Relaxed structures from a DFT study of the etch step (*O)3Si(OH) + HF(g) + NH3(g) → (*O)2SiF(OH) + *OH + NH3(g) (HF breaking the Si-O back bond, with NH3 as the proton's relay) on amorphous SiO2 with 4.1 OH per nm²

They can include metastable forms and reference structures, such as a clean host or a free molecule. Learned potentials proposed many of the starting structures, and made any amorphous part.

A slab (FH16NO60Si29), relaxed in r2SCAN+rVV10 with the first 34 atoms held:
107
Lattice="12.0481 0 0 -0.1842 12.0409 0 0 0 27.5" pbc="T T F"
H 6.495 8.504 6
H 1.397 2.37 6.221
H 5.891 4.253 6.189
H 11.44 11.547 6.235
O 0.269 11.591 6.618
O 0.771 2.226 6.933
O 8.161 3.645 7.092
H 10.633 4.226 7.212
Si 6.606 3.958 7.436
Si 6.571 8.685 7.449
Si 0.771 0.764 7.654
O 7.192 10.182 7.743
H 2.94 4.14 7.884
Si 9.444 3.98 8.027
O 5.941 2.668 8.148
O 7.549 7.546 8.092
O 5.076 8.57 8.086
O 2.237 0.405 8.21
O 6.488 5.182 8.481
O 9.145 0.083 8.704
O 11.695 0.874 8.784
O 9.067 5.368 8.81
O 3.884 10.753 8.875
O 9.703 2.679 8.951
Si 7.654 6.183 8.968
Si 7.948 10.878 9
Si 3.326 0.06 9.347
Si 10.2 1.178 9.301
Si 4.285 9.267 9.312
O 8.806 9.659 9.647
O 2.968 8.441 9.835
O 6.863 11.426 10.101
O 5.329 9.28 10.562
O 2.308 11.819 10.685
Si 3.023 4.295 9.327
O 3.036 5.891 9.449
O 4.468 1.164 9.661
Si 5.368 2.511 9.667
O 4.387 3.743 9.993
O 1.814 3.591 10.152
O 7.317 6.419 10.535
Si 2.857 7.016 10.564
O 6.524 2.611 10.809
O 10.356 1.105 10.9
Si 9.191 9.473 11.22
O 1.409 6.756 11.251
O 11.731 3.293 11.536
O 10.668 10.008 11.527
O 4.13 7.03 11.581
O 9.033 3.195 11.741
Si 1.294 3.314 11.662
O 8.999 7.957 11.71
Si 7.107 11.492 11.706
Si 10.444 2.383 11.9
Si 4.963 8.402 11.911
O 7.971 0.861 12.042
Si 7.614 2.435 12.002
Si 7.658 7.077 11.968
Si 1.994 0.274 12.137
O 8.162 10.351 12.103
O 1.95 1.917 12.229
O 0.325 11.78 12.385
O 6.403 7.987 12.495
O 1.731 4.564 12.644
Si 1.185 6.118 12.73
O 5.858 11.331 12.722
O 3.967 9.274 12.837
Si 11.394 10.59 12.85
O 7.95 6.037 13.162
O 11.728 6.117 13.324
O 2.761 11.651 13.286
O 10.695 1.865 13.388
O 0.191 9.329 13.409
O 7.13 2.771 13.508
O 1.967 7.192 13.678
O 10.335 11.265 13.897
Si 3.364 10.277 13.954
H 3.284 3.351 14.285
Si 1.156 8.445 14.374
Si 5.955 11.287 14.374
Si 10.329 0.752 14.504
H 8.034 10.47 14.6
Si 8.283 6.413 14.726
H 3.149 1.784 14.758
Si 11.225 6.529 14.844
O 9.74 7.145 14.75
O 6.221 0.749 14.926
O 8.767 1.012 14.865
Si 7.382 1.88 14.877
O 2.279 9.493 14.871
O 7.128 10.28 14.872
O 4.565 10.699 14.931
N 3.024 2.747 15.06
H 7.058 8.269 15.164
H 1.878 2.963 15.348
O 7.145 7.332 15.385
O 0.175 7.696 15.424
F 0.697 3.182 15.604
O 8.419 5.043 15.594
O 11.323 0.915 15.748
H 11.81 4.481 15.728
H 11.818 1.761 15.801
H 3.658 2.919 15.834
O 11.156 5.223 15.788
H 9.343 4.879 15.869
H 7.532 3.712 16.084
O 7.167 2.805 16.16

A slab (FH16NO60Si29), relaxed in r2SCAN+rVV10 with the first 34 atoms held:
107
Lattice="12.0481 0 0 -0.1842 12.0409 0 0 0 27.5" pbc="T T F"
H 6.495 8.504 6
H 1.397 2.37 6.221
H 5.891 4.253 6.189
H 11.44 11.547 6.235
O 0.269 11.591 6.618
O 0.771 2.226 6.933
O 8.161 3.645 7.092
H 10.633 4.226 7.212
Si 6.606 3.958 7.436
Si 6.571 8.685 7.449
Si 0.771 0.764 7.654
O 7.192 10.182 7.743
H 2.94 4.14 7.884
Si 9.444 3.98 8.027
O 5.941 2.668 8.148
O 7.549 7.546 8.092
O 5.076 8.57 8.086
O 2.237 0.405 8.21
O 6.488 5.182 8.481
O 9.145 0.083 8.704
O 11.695 0.874 8.784
O 9.067 5.368 8.81
O 3.884 10.753 8.875
O 9.703 2.679 8.951
Si 7.654 6.183 8.968
Si 7.948 10.878 9
Si 3.326 0.06 9.347
Si 10.2 1.178 9.301
Si 4.285 9.267 9.312
O 8.806 9.659 9.647
O 2.968 8.441 9.835
O 6.863 11.426 10.101
O 5.329 9.28 10.562
O 2.308 11.819 10.685
Si 3.025 4.294 9.328
O 3.028 5.89 9.452
O 4.466 1.166 9.662
Si 5.369 2.512 9.668
O 4.392 3.747 9.99
O 1.821 3.582 10.155
O 7.318 6.418 10.535
Si 2.855 7.017 10.566
O 6.525 2.61 10.81
O 10.354 1.1 10.899
Si 9.191 9.472 11.22
O 1.41 6.76 11.259
O 11.736 3.28 11.534
O 10.669 10.007 11.525
O 4.133 7.03 11.578
O 9.036 3.193 11.74
Si 1.297 3.314 11.665
O 9.001 7.956 11.708
Si 7.108 11.493 11.706
Si 10.445 2.378 11.901
Si 4.966 8.399 11.91
O 7.972 0.861 12.041
Si 7.616 2.435 12.002
Si 7.661 7.075 11.968
Si 1.995 0.271 12.138
O 8.162 10.35 12.103
O 1.961 1.918 12.242
O 0.322 11.788 12.38
O 6.408 7.987 12.493
O 1.722 4.563 12.646
Si 1.185 6.117 12.737
O 5.858 11.336 12.724
O 3.976 9.268 12.844
Si 11.398 10.591 12.846
O 7.952 6.037 13.162
O 11.728 6.12 13.332
O 2.755 11.637 13.282
O 10.694 1.861 13.39
O 0.205 9.335 13.402
O 7.137 2.77 13.51
O 1.968 7.191 13.685
O 10.34 11.259 13.897
Si 3.366 10.272 13.954
H 3.048 2.522 14.183
Si 1.159 8.447 14.375
Si 5.953 11.293 14.375
Si 10.331 0.745 14.504
H 8.029 10.468 14.602
Si 8.279 6.421 14.725
O 9.735 7.157 14.747
Si 11.22 6.54 14.848
O 6.224 0.754 14.931
O 8.769 1.003 14.863
Si 7.389 1.88 14.879
O 2.284 9.491 14.877
O 7.122 10.281 14.873
O 4.56 10.711 14.933
N 2.924 2.491 15.192
H 7.053 8.278 15.157
O 7.139 7.34 15.379
O 0.17 7.709 15.424
H 3.074 1.531 15.491
H 1.818 2.856 15.453
H 3.638 3.067 15.629
O 8.417 5.056 15.6
O 11.328 0.905 15.747
F 0.647 3.187 15.674
H 11.782 1.772 15.828
H 11.792 4.495 15.761
O 11.143 5.244 15.803
H 9.342 4.899 15.879
H 7.546 3.716 16.082
O 7.189 2.806 16.163

A slab (FH16NO60Si29), relaxed in r2SCAN+rVV10 with the first 34 atoms held:
107
Lattice="12.0481 0 0 -0.1842 12.0409 0 0 0 27.5" pbc="T T F"
H 6.495 8.504 6
H 1.397 2.37 6.221
H 5.891 4.253 6.189
H 11.44 11.547 6.235
O 0.269 11.591 6.618
O 0.771 2.226 6.933
O 8.161 3.645 7.092
H 10.633 4.226 7.212
Si 6.606 3.958 7.436
Si 6.571 8.685 7.449
Si 0.771 0.764 7.654
O 7.192 10.182 7.743
H 2.94 4.14 7.884
Si 9.444 3.98 8.027
O 5.941 2.668 8.148
O 7.549 7.546 8.092
O 5.076 8.57 8.086
O 2.237 0.405 8.21
O 6.488 5.182 8.481
O 9.145 0.083 8.704
O 11.695 0.874 8.784
O 9.067 5.368 8.81
O 3.884 10.753 8.875
O 9.703 2.679 8.951
Si 7.654 6.183 8.968
Si 7.948 10.878 9
Si 3.326 0.06 9.347
Si 10.2 1.178 9.301
Si 4.285 9.267 9.312
O 8.806 9.659 9.647
O 2.968 8.441 9.835
O 6.863 11.426 10.101
O 5.329 9.28 10.562
O 2.308 11.819 10.685
Si 3.026 4.294 9.328
O 3.029 5.89 9.453
O 4.466 1.166 9.662
Si 5.369 2.512 9.668
O 4.391 3.747 9.992
O 1.822 3.581 10.153
O 7.318 6.417 10.535
Si 2.854 7.017 10.566
O 6.525 2.612 10.81
O 10.353 1.1 10.899
Si 9.192 9.474 11.22
O 1.406 6.763 11.254
O 11.734 3.28 11.529
O 10.669 10.008 11.529
O 4.129 7.029 11.582
O 9.035 3.193 11.742
Si 1.295 3.313 11.66
O 9 7.957 11.708
Si 7.107 11.493 11.706
Si 10.444 2.378 11.9
Si 4.964 8.401 11.911
O 7.971 0.862 12.04
Si 7.615 2.435 12.003
Si 7.659 7.076 11.967
Si 1.996 0.268 12.139
O 8.163 10.352 12.103
O 1.962 1.918 12.242
O 0.322 11.788 12.378
O 6.405 7.987 12.492
O 1.718 4.565 12.643
Si 1.176 6.12 12.73
O 5.859 11.335 12.724
O 3.972 9.268 12.844
Si 11.399 10.592 12.849
O 7.95 6.038 13.163
O 11.719 6.123 13.325
O 2.757 11.634 13.279
O 10.7 1.864 13.388
O 0.205 9.335 13.403
O 7.133 2.77 13.51
O 1.963 7.185 13.684
O 10.344 11.265 13.901
Si 3.367 10.273 13.958
H 2.979 2.483 14.093
Si 1.158 8.445 14.375
Si 5.955 11.292 14.377
Si 10.336 0.752 14.506
H 8.035 10.477 14.606
Si 8.276 6.426 14.726
O 9.732 7.161 14.747
Si 11.215 6.54 14.844
O 6.225 0.753 14.933
O 8.771 1.006 14.859
Si 7.389 1.88 14.879
O 2.286 9.485 14.877
O 7.129 10.283 14.873
O 4.567 10.7 14.934
N 2.994 2.893 15.025
H 3.491 3.777 14.968
H 7.054 8.287 15.158
H 1.862 3.061 15.369
O 7.134 7.347 15.375
O 0.169 7.705 15.422
H 3.512 2.277 15.645
O 8.411 5.062 15.603
F 0.667 3.211 15.651
H 11.79 4.492 15.748
O 11.325 0.921 15.752
H 11.81 1.772 15.817
O 11.138 5.241 15.793
H 9.336 4.9 15.877
H 7.547 3.716 16.082
O 7.192 2.806 16.163

A slab (FH16NO60Si29), relaxed in r2SCAN+rVV10 with the first 34 atoms held:
107
Lattice="12.0481 0 0 -0.1842 12.0409 0 0 0 27.5" pbc="T T F"
H 6.495 8.504 6
H 1.397 2.37 6.221
H 5.891 4.253 6.189
H 11.44 11.547 6.235
O 0.269 11.591 6.618
O 0.771 2.226 6.933
O 8.161 3.645 7.092
H 10.633 4.226 7.212
Si 6.606 3.958 7.436
Si 6.571 8.685 7.449
Si 0.771 0.764 7.654
O 7.192 10.182 7.743
H 2.94 4.14 7.884
Si 9.444 3.98 8.027
O 5.941 2.668 8.148
O 7.549 7.546 8.092
O 5.076 8.57 8.086
O 2.237 0.405 8.21
O 6.488 5.182 8.481
O 9.145 0.083 8.704
O 11.695 0.874 8.784
O 9.067 5.368 8.81
O 3.884 10.753 8.875
O 9.703 2.679 8.951
Si 7.654 6.183 8.968
Si 7.948 10.878 9
Si 3.326 0.06 9.347
Si 10.2 1.178 9.301
Si 4.285 9.267 9.312
O 8.806 9.659 9.647
O 2.968 8.441 9.835
O 6.863 11.426 10.101
O 5.329 9.28 10.562
O 2.308 11.819 10.685
Si 3.012 4.294 9.331
O 3.001 5.89 9.468
O 4.472 1.165 9.661
Si 5.367 2.516 9.67
O 4.386 3.749 9.986
O 1.807 3.583 10.153
O 7.31 6.425 10.533
Si 2.846 7.022 10.579
O 6.532 2.625 10.81
O 10.352 1.095 10.901
Si 9.201 9.474 11.213
O 1.411 6.791 11.301
O 10.689 9.988 11.494
O 11.736 3.273 11.56
O 4.137 7.031 11.577
Si 1.305 3.307 11.673
O 8.995 7.961 11.711
Si 7.11 11.494 11.703
O 9.049 3.18 11.778
Si 10.458 2.359 11.919
Si 4.956 8.406 11.911
O 7.968 0.863 12.035
Si 7.614 2.437 12.01
Si 7.647 7.091 11.956
Si 2.013 0.281 12.143
O 8.184 10.364 12.104
O 1.956 1.913 12.22
O 0.335 11.784 12.368
O 6.404 8.005 12.5
O 1.714 4.567 12.641
O 5.868 11.324 12.725
Si 1.191 6.11 12.766
Si 11.441 10.564 12.803
O 3.967 9.261 12.852
O 7.924 6.052 13.158
O 0.26 9.31 13.337
O 2.768 11.624 13.27
O 10.725 1.811 13.406
O 11.729 6.11 13.371
O 7.139 2.759 13.523
O 1.969 7.166 13.74
O 10.375 11.197 13.875
Si 3.371 10.281 13.962
Si 1.179 8.457 14.372
H 7.999 10.375 14.416
Si 5.958 11.279 14.376
Si 10.316 0.667 14.472
Si 8.283 6.447 14.698
O 9.726 7.208 14.701
O 8.765 0.944 14.815
O 7.142 10.253 14.843
Si 7.401 1.852 14.874
Si 11.219 6.596 14.854
O 2.289 9.502 14.891
O 4.58 10.678 14.939
O 6.246 0.725 14.956
H 6.993 8.28 15.051
O 7.187 7.398 15.41
O 0.134 7.795 15.423
O 8.419 5.107 15.606
O 11.262 0.732 15.78
H 9.348 4.908 15.83
O 11.195 5.323 15.853
H 7.581 3.698 16.071
O 7.333 2.761 16.183
H 11.31 1.554 16.272
H 11.064 5.595 16.805
H 8.298 7.967 17.132
H 9.632 8.911 17.259
N 9.097 8.187 17.727
H 9.888 7.086 17.958
F 10.516 6.234 18.122
H 8.747 8.573 18.596

A slab (FH13O60Si29), relaxed in r2SCAN+rVV10 with the first 34 atoms held:
103
Lattice="12.0481 0 0 -0.1842 12.0409 0 0 0 27.5" pbc="T T F"
H 6.495 8.504 6
H 1.397 2.37 6.221
H 5.891 4.253 6.189
H 11.44 11.547 6.235
O 0.269 11.591 6.618
O 0.771 2.226 6.933
O 8.161 3.645 7.092
H 10.633 4.226 7.212
Si 6.606 3.958 7.436
Si 6.571 8.685 7.449
Si 0.771 0.764 7.654
O 7.192 10.182 7.743
H 2.94 4.14 7.884
Si 9.444 3.98 8.027
O 5.941 2.668 8.148
O 7.549 7.546 8.092
O 5.076 8.57 8.086
O 2.237 0.405 8.21
O 6.488 5.182 8.481
O 9.145 0.083 8.704
O 11.695 0.874 8.784
O 9.067 5.368 8.81
O 3.884 10.753 8.875
O 9.703 2.679 8.951
Si 7.654 6.183 8.968
Si 7.948 10.878 9
Si 3.326 0.06 9.347
Si 10.2 1.178 9.301
Si 4.285 9.267 9.312
O 8.806 9.659 9.647
O 2.968 8.441 9.835
O 6.863 11.426 10.101
O 5.329 9.28 10.562
O 2.308 11.819 10.685
Si 2.991 4.287 9.336
O 2.925 5.877 9.504
O 4.459 1.171 9.653
Si 5.348 2.52 9.658
O 4.377 3.762 9.976
O 1.805 3.553 10.162
O 7.366 6.438 10.542
Si 2.909 7.032 10.6
O 6.509 2.612 10.788
O 10.29 1.04 10.902
Si 9.181 9.499 11.214
O 1.533 6.955 11.418
O 11.685 3.182 11.455
O 4.249 6.989 11.519
O 10.644 10.08 11.481
O 9.003 3.163 11.73
Si 1.237 3.275 11.656
O 9.083 7.963 11.713
Si 7.063 11.477 11.719
Si 10.397 2.326 11.887
Si 5.031 8.372 11.906
Si 7.571 2.431 11.994
Si 7.733 7.076 11.978
Si 1.985 0.26 12.141
O 7.907 0.854 12.082
O 8.121 10.326 12.1
O 1.919 1.901 12.235
H 10.801 6.739 12.179
O 11.323 5.957 12.408
O 0.306 11.78 12.399
O 6.472 7.957 12.508
O 1.483 4.581 12.627
Si 0.879 6.105 12.624
O 5.812 11.306 12.729
Si 11.315 10.646 12.837
O 3.999 9.16 12.858
O 8.123 6.01 13.114
O 2.721 11.533 13.231
O 10.662 1.873 13.4
O 7.07 2.832 13.477
O -0.053 9.324 13.472
H 10.509 4.625 13.797
Si 3.321 10.183 13.919
O 10.242 11.326 13.852
O 1.194 6.977 13.96
Si 5.868 11.316 14.395
Si 10.206 0.774 14.494
O 9.879 4.599 14.529
Si 8.898 5.885 14.534
Si 0.858 8.476 14.505
O 2.201 9.343 14.745
Si 7.278 1.942 14.848
O 9.72 7.27 14.82
H 7.963 10.541 14.79
O 6.126 0.806 14.897
O 8.667 1.076 14.858
O 4.479 10.677 14.919
O 7.035 10.36 14.96
O 7.799 5.633 15.715
O 11.158 0.824 15.798
O -0.035 8.278 15.848
H 7.325 3.859 15.984
Si 10.417 8.068 16.036
O 7.172 2.909 16.119
F 9.761 9.503 16.11
H 11.081 1.586 16.375
H 8.009 6.021 16.571
O 10.065 7.228 17.377
H 10.465 7.475 18.212

A slab (FH13O60Si29), relaxed in r2SCAN+rVV10 with the first 34 atoms held:
103
Lattice="12.0481 0 0 -0.1842 12.0409 0 0 0 27.5" pbc="T T F"
H 6.495 8.504 6
H 1.397 2.37 6.221
H 5.891 4.253 6.189
H 11.44 11.547 6.235
O 0.269 11.591 6.618
O 0.771 2.226 6.933
O 8.161 3.645 7.092
H 10.633 4.226 7.212
Si 6.606 3.958 7.436
Si 6.571 8.685 7.449
Si 0.771 0.764 7.654
O 7.192 10.182 7.743
H 2.94 4.14 7.884
Si 9.444 3.98 8.027
O 5.941 2.668 8.148
O 7.549 7.546 8.092
O 5.076 8.57 8.086
O 2.237 0.405 8.21
O 6.488 5.182 8.481
O 9.145 0.083 8.704
O 11.695 0.874 8.784
O 9.067 5.368 8.81
O 3.884 10.753 8.875
O 9.703 2.679 8.951
Si 7.654 6.183 8.968
Si 7.948 10.878 9
Si 3.326 0.06 9.347
Si 10.2 1.178 9.301
Si 4.285 9.267 9.312
O 8.806 9.659 9.647
O 2.968 8.441 9.835
O 6.863 11.426 10.101
O 5.329 9.28 10.562
O 2.308 11.819 10.685
Si 2.984 4.282 9.338
O 2.89 5.87 9.518
O 4.457 1.174 9.655
Si 5.346 2.524 9.659
O 4.379 3.77 9.971
O 1.81 3.521 10.154
O 7.377 6.41 10.554
Si 2.894 7.032 10.608
O 6.502 2.61 10.798
O 10.286 1.052 10.905
Si 9.198 9.498 11.207
O 11.694 3.168 11.459
O 1.537 6.973 11.454
O 4.255 6.979 11.503
O 10.663 10.075 11.469
O 8.994 3.165 11.744
Si 1.244 3.271 11.656
O 9.085 7.965 11.7
Si 7.077 11.468 11.716
Si 10.396 2.339 11.897
Si 5.025 8.364 11.891
Si 7.568 2.421 12
Si 7.735 7.085 11.972
Si 1.997 0.262 12.145
O 7.911 0.845 12.076
O 8.143 10.328 12.099
O 1.928 1.898 12.244
O 11.323 5.929 12.425
H 10.758 6.709 12.368
O 0.323 11.769 12.415
O 6.476 7.986 12.482
O 1.506 4.582 12.606
Si 0.863 6.094 12.639
O 5.831 11.285 12.736
O 3.992 9.154 12.838
Si 11.339 10.621 12.83
O 8.112 6.119 13.211
O 2.748 11.538 13.232
O 10.642 1.866 13.413
O 7.067 2.781 13.495
O -0.029 9.298 13.456
Si 3.326 10.173 13.904
O 10.265 11.288 13.857
O 1.191 6.957 13.986
Si 5.873 11.278 14.393
Si 10.22 0.738 14.487
Si 0.88 8.465 14.502
O 2.216 9.339 14.735
Si 8.362 6.566 14.76
O 9.761 7.43 14.85
O 6.142 0.749 14.934
O 8.671 1.001 14.855
Si 7.29 1.888 14.857
O 7.056 10.298 14.94
O 4.497 10.625 14.914
H 7.969 10.6 14.878
H 7.058 8.373 15.186
O 7.16 7.429 15.389
O 8.545 5.198 15.635
O 11.167 0.79 15.795
O 0.025 8.332 15.876
H 7.542 3.756 15.986
O 7.207 2.853 16.132
Si 10.508 8.055 16.138
H 11.044 1.501 16.425
H 9.023 5.364 16.458
F 9.832 9.436 16.51
O 10.276 6.981 17.338
H 10.675 7.133 18.196

A slab (FH13O60Si29), relaxed in r2SCAN+rVV10 with the first 34 atoms held:
103
Lattice="12.0481 0 0 -0.1842 12.0409 0 0 0 27.5" pbc="T T F"
H 6.495 8.504 6
H 1.397 2.37 6.221
H 5.891 4.253 6.189
H 11.44 11.547 6.235
O 0.269 11.591 6.618
O 0.771 2.226 6.933
O 8.161 3.645 7.092
H 10.633 4.226 7.212
Si 6.606 3.958 7.436
Si 6.571 8.685 7.449
Si 0.771 0.764 7.654
O 7.192 10.182 7.743
H 2.94 4.14 7.884
Si 9.444 3.98 8.027
O 5.941 2.668 8.148
O 7.549 7.546 8.092
O 5.076 8.57 8.086
O 2.237 0.405 8.21
O 6.488 5.182 8.481
O 9.145 0.083 8.704
O 11.695 0.874 8.784
O 9.067 5.368 8.81
O 3.884 10.753 8.875
O 9.703 2.679 8.951
Si 7.654 6.183 8.968
Si 7.948 10.878 9
Si 3.326 0.06 9.347
Si 10.2 1.178 9.301
Si 4.285 9.267 9.312
O 8.806 9.659 9.647
O 2.968 8.441 9.835
O 6.863 11.426 10.101
O 5.329 9.28 10.562
O 2.308 11.819 10.685
Si 2.992 4.281 9.335
O 2.917 5.871 9.506
O 4.462 1.171 9.656
Si 5.354 2.521 9.661
O 4.377 3.759 9.979
O 1.8 3.531 10.144
O 7.358 6.424 10.541
Si 2.889 7.03 10.599
O 6.523 2.626 10.785
O 10.321 1.065 10.903
Si 9.179 9.502 11.216
O 1.502 6.929 11.403
O 11.697 3.239 11.494
O 4.224 6.991 11.526
O 10.639 10.088 11.478
O 9.026 3.174 11.745
Si 1.271 3.272 11.657
O 9.051 7.978 11.697
Si 7.069 11.49 11.717
H 10.98 5.426 11.823
Si 10.421 2.334 11.906
Si 5.023 8.368 11.904
Si 7.585 2.44 11.995
Si 7.733 7.08 11.969
Si 1.978 0.249 12.142
O 7.929 0.865 12.059
O 8.119 10.337 12.103
O 1.923 1.891 12.232
O 0.293 11.791 12.391
O 6.454 7.935 12.515
O 1.587 4.576 12.602
O 11.339 5.924 12.565
Si 0.91 6.077 12.644
O 5.813 11.336 12.724
Si 11.313 10.646 12.834
O 4.005 9.167 12.86
O 8.131 6.013 13.104
O 2.706 11.521 13.235
O 10.697 1.874 13.414
O 7.079 2.825 13.479
O -0.024 9.346 13.467
O 10.231 11.326 13.844
Si 3.317 10.178 13.926
O 1.198 6.971 13.96
H 10.593 4.589 14.168
Si 5.865 11.324 14.389
Si 10.216 0.777 14.5
Si 8.873 5.909 14.543
Si 0.854 8.473 14.503
O 9.778 4.58 14.68
H 7.949 10.487 14.688
O 8.668 1.057 14.844
O 9.701 7.279 14.846
O 2.212 9.321 14.751
O 6.129 0.809 14.907
Si 7.288 1.937 14.854
O 7.031 10.354 14.939
O 4.477 10.685 14.917
O 7.754 5.667 15.722
H 6.937 6.168 15.665
O 11.18 0.952 15.781
O -0.036 8.277 15.838
H 7.418 3.828 16.042
O 7.174 2.894 16.13
Si 10.434 8.021 16.091
F 9.751 9.446 16.209
H 10.911 0.583 16.623
O 10.298 7.201 17.47
H 9.487 6.72 17.644

A slab (FH13O60Si29), relaxed in r2SCAN+rVV10 with the first 34 atoms held:
103
Lattice="12.0481 0 0 -0.1842 12.0409 0 0 0 27.5" pbc="T T F"
H 6.495 8.504 6
H 1.397 2.37 6.221
H 5.891 4.253 6.189
H 11.44 11.547 6.235
O 0.269 11.591 6.618
O 0.771 2.226 6.933
O 8.161 3.645 7.092
H 10.633 4.226 7.212
Si 6.606 3.958 7.436
Si 6.571 8.685 7.449
Si 0.771 0.764 7.654
O 7.192 10.182 7.743
H 2.94 4.14 7.884
Si 9.444 3.98 8.027
O 5.941 2.668 8.148
O 7.549 7.546 8.092
O 5.076 8.57 8.086
O 2.237 0.405 8.21
O 6.488 5.182 8.481
O 9.145 0.083 8.704
O 11.695 0.874 8.784
O 9.067 5.368 8.81
O 3.884 10.753 8.875
O 9.703 2.679 8.951
Si 7.654 6.183 8.968
Si 7.948 10.878 9
Si 3.326 0.06 9.347
Si 10.2 1.178 9.301
Si 4.285 9.267 9.312
O 8.806 9.659 9.647
O 2.968 8.441 9.835
O 6.863 11.426 10.101
O 5.329 9.28 10.562
O 2.308 11.819 10.685
Si 2.988 4.277 9.339
O 2.901 5.867 9.513
O 4.463 1.17 9.656
Si 5.355 2.52 9.662
O 4.378 3.759 9.979
O 1.801 3.525 10.155
O 7.359 6.422 10.544
Si 2.902 7.03 10.602
O 6.53 2.614 10.782
O 10.323 1.071 10.904
Si 9.181 9.484 11.209
O 1.535 6.952 11.44
O 10.642 10.079 11.438
O 11.698 3.237 11.512
O 4.25 6.982 11.508
Si 1.273 3.271 11.671
O 9.05 7.967 11.704
Si 7.07 11.485 11.71
O 9.024 3.162 11.774
H 11.017 5.413 11.777
Si 10.425 2.326 11.93
Si 5.026 8.366 11.902
Si 7.582 2.425 12.001
Si 7.727 7.069 11.979
Si 1.985 0.249 12.145
O 7.939 0.85 12.055
O 8.108 10.312 12.103
O 1.931 1.89 12.242
O 0.297 11.792 12.372
O 11.349 5.938 12.514
O 6.464 7.959 12.514
O 1.589 4.581 12.61
Si 0.918 6.084 12.655
O 5.812 11.323 12.715
Si 11.311 10.645 12.793
O 3.992 9.152 12.853
O 8.106 6.014 13.128
O 2.71 11.512 13.239
O 10.714 1.856 13.432
O -0.019 9.347 13.423
O 7.039 2.781 13.476
O 10.198 11.309 13.767
Si 3.31 10.161 13.927
H 10.635 4.855 14.005
O 1.15 6.97 13.989
H 7.662 10.051 14.056
Si 5.876 11.296 14.376
Si 10.213 0.734 14.488
Si 0.82 8.487 14.501
O 9.912 4.757 14.638
Si 8.856 5.976 14.571
O 8.683 1.083 14.839
O 2.192 9.319 14.752
O 7.15 10.37 14.814
Si 7.286 1.916 14.861
O 9.559 7.426 14.86
O 4.494 10.648 14.909
O 6.156 0.751 14.952
O 7.711 5.667 15.697
O 11.175 0.8 15.78
O -0.119 8.349 15.812
H 7.289 3.853 15.955
Si 10.328 8.226 16.046
H 8.809 9.898 15.983
O 7.153 2.904 16.111
O 9.723 9.708 16.241
H 11.107 0.069 16.4
H 7.924 5.93 16.598
F 10.123 7.37 17.362

A slab (FH13O60Si29), relaxed in r2SCAN+rVV10 with the first 34 atoms held:
103
Lattice="12.0481 0 0 -0.1842 12.0409 0 0 0 27.5" pbc="T T F"
H 6.495 8.504 6
H 1.397 2.37 6.221
H 5.891 4.253 6.189
H 11.44 11.547 6.235
O 0.269 11.591 6.618
O 0.771 2.226 6.933
O 8.161 3.645 7.092
H 10.633 4.226 7.212
Si 6.606 3.958 7.436
Si 6.571 8.685 7.449
Si 0.771 0.764 7.654
O 7.192 10.182 7.743
H 2.94 4.14 7.884
Si 9.444 3.98 8.027
O 5.941 2.668 8.148
O 7.549 7.546 8.092
O 5.076 8.57 8.086
O 2.237 0.405 8.21
O 6.488 5.182 8.481
O 9.145 0.083 8.704
O 11.695 0.874 8.784
O 9.067 5.368 8.81
O 3.884 10.753 8.875
O 9.703 2.679 8.951
Si 7.654 6.183 8.968
Si 7.948 10.878 9
Si 3.326 0.06 9.347
Si 10.2 1.178 9.301
Si 4.285 9.267 9.312
O 8.806 9.659 9.647
O 2.968 8.441 9.835
O 6.863 11.426 10.101
O 5.329 9.28 10.562
O 2.308 11.819 10.685
Si 2.988 4.277 9.339
O 2.905 5.867 9.511
O 4.464 1.17 9.656
Si 5.357 2.52 9.664
O 4.378 3.758 9.979
O 1.8 3.527 10.153
O 7.361 6.428 10.543
Si 2.895 7.029 10.602
O 6.527 2.619 10.79
O 10.322 1.07 10.904
Si 9.188 9.492 11.207
O 1.522 6.94 11.43
O 10.649 10.086 11.43
O 11.7 3.234 11.516
O 4.242 6.984 11.512
Si 1.275 3.27 11.67
O 9.057 7.975 11.703
Si 7.071 11.486 11.71
O 9.025 3.161 11.782
H 10.998 5.407 11.829
Si 10.426 2.323 11.932
Si 5.023 8.366 11.901
Si 7.581 2.427 12.011
Si 7.735 7.077 11.975
Si 1.99 0.25 12.146
O 7.934 0.851 12.057
O 8.114 10.318 12.104
O 1.937 1.891 12.242
O 0.303 11.795 12.375
O 6.462 7.954 12.516
O 1.594 4.578 12.611
O 11.348 5.929 12.56
Si 0.919 6.08 12.661
O 5.813 11.315 12.714
Si 11.321 10.641 12.788
O 3.992 9.15 12.856
O 8.12 6.025 13.121
O 2.718 11.516 13.24
O 10.717 1.851 13.433
O -0.005 9.339 13.402
O 7.046 2.779 13.491
O 10.207 11.299 13.765
Si 3.31 10.162 13.929
O 1.179 6.971 13.985
H 10.604 4.784 14.095
H 7.697 10.088 14.061
Si 5.878 11.286 14.374
Si 10.219 0.723 14.487
Si 0.823 8.484 14.493
Si 8.828 5.946 14.589
O 9.845 4.7 14.684
O 8.685 1.061 14.83
O 2.191 9.324 14.754
O 7.143 10.347 14.813
O 6.157 0.741 14.947
Si 7.292 1.902 14.871
O 9.533 7.384 14.91
O 4.497 10.64 14.912
O 7.705 5.573 15.714
O 11.18 0.792 15.778
H 6.934 6.135 15.813
O -0.126 8.337 15.791
H 8.8 9.868 16.002
O 7.154 2.851 16.145
H 7.394 3.789 16.072
Si 10.328 8.202 16.073
O 9.721 9.689 16.238
H 11.103 0.07 16.408
F 10.191 7.391 17.415
